Relaxed structures: Pm-3m FeRh(110) on Fm-3m Au(110)

3 cells of FeRh(110) on 3 of Au(110), with [1-11] along [1-1-2]; the film is strained by −2.6% and −2.6% in the plane and +2.8% along its normal. The learned potential PET-MAD placed the film on the substrate, for up to three pairs of terminations. DFT then relaxed up to 6 Å on each side of the interface, with the rest of the substrate held and the rest of the film rigid, and the same atoms of each slab alone.

The interface (24 Au, 18 Fe and 18 Rh atoms), relaxed in r2SCAN+rVV10:
60
Lattice="2.9074 4.1116 0 -5.8147 4.1116 0 0 0 38.4" pbc="T T F"
Au -1.448 2.052 7.623
Au -4.355 6.164 7.623
Au -1.448 6.164 7.623
Au -5.81 4.108 8.882
Au -2.903 4.108 8.882
Au 0.004 4.108 8.882
Au -1.45 2.054 10.466
Au -4.357 6.166 10.466
Au -1.45 6.166 10.466
Au -5.813 4.112 11.88
Au -2.906 4.112 11.88
Au 0.001 4.112 11.88
Au -1.464 2.052 13.33
Au 1.456 2.061 13.33
Au -1.458 6.168 13.364
Au 0.007 0.017 14.775
Au -2.918 4.113 14.783
Au -0.027 4.093 14.772
Au -1.55 2.048 16.217
Au -4.298 6.175 16.221
Au -1.471 6.166 16.343
Au -0.041 0.164 17.604
Au -0.001 3.948 17.6
Au -2.928 4.109 17.676
Fe -0.032 2.05 19.588
Fe -1.039 4.832 19.739
Fe -1.931 7.483 19.741
Rh -2.441 2.716 19.976
Rh 1.423 4.104 19.954
Rh -3.439 5.489 19.976
Rh 0.44 0.681 21.967
Fe 1.9 2.739 21.997
Rh -0.507 3.411 21.966
Fe -2.942 4.101 21.982
Fe 0.938 5.465 21.997
Rh -1.489 6.157 21.998
Fe -0.031 2.047 24.127
Rh -2.455 2.731 24.131
Rh 1.423 4.103 24.139
Fe -1 4.78 24.131
Rh -3.422 5.475 24.13
Fe -1.969 7.537 24.132
Rh 0.45 0.675 26.277
Fe 1.904 2.731 26.277
Rh -0.519 3.417 26.277
Fe -2.942 4.102 26.277
Fe 0.934 5.472 26.277
Rh -1.488 6.158 26.277
Fe -0.035 2.046 28.447
Rh -2.457 2.731 28.447
Rh 1.419 4.102 28.447
Fe -1.004 4.787 28.447
Rh -3.426 5.472 28.447
Fe -1.973 7.528 28.447
Rh 0.45 0.675 30.618
Fe 1.904 2.731 30.618
Rh -0.519 3.417 30.618
Fe -2.942 4.102 30.618
Fe 0.934 5.472 30.618
Rh -1.488 6.158 30.618

The strained slab of Pm-3m FeRh(110) alone (18 Fe and 18 Rh atoms), relaxed in r2SCAN+rVV10:
36
Lattice="2.9074 4.1116 0 -5.8147 4.1116 0 0 0 24" pbc="T T F"
Fe -0.053 2.045 6.538
Fe -1.022 4.786 6.538
Fe -1.991 7.527 6.538
Rh -2.476 2.73 6.765
Rh 1.401 4.101 6.765
Rh -3.445 5.471 6.765
Rh 0.433 0.675 8.787
Fe 1.887 2.731 8.776
Rh -0.536 3.416 8.787
Fe -2.959 4.101 8.776
Fe 0.918 5.472 8.775
Rh -1.505 6.157 8.787
Fe -0.05 2.046 10.941
Rh -2.472 2.731 10.936
Rh 1.404 4.102 10.936
Fe -1.019 4.787 10.941
Rh -3.441 5.472 10.936
Fe -1.988 7.528 10.941
Rh 0.439 0.677 13.085
Fe 1.893 2.733 13.085
Rh -0.53 3.418 13.085
Fe -2.953 4.103 13.085
Fe 0.923 5.474 13.085
Rh -1.499 6.159 13.085
Fe -0.046 2.047 15.255
Rh -2.469 2.733 15.255
Rh 1.408 4.103 15.255
Fe -1.015 4.788 15.255
Rh -3.438 5.474 15.255
Fe -1.984 7.529 15.255
Rh 0.439 0.677 17.425
Fe 1.893 2.733 17.425
Rh -0.53 3.418 17.425
Fe -2.953 4.103 17.425
Fe 0.923 5.474 17.425
Rh -1.499 6.159 17.425
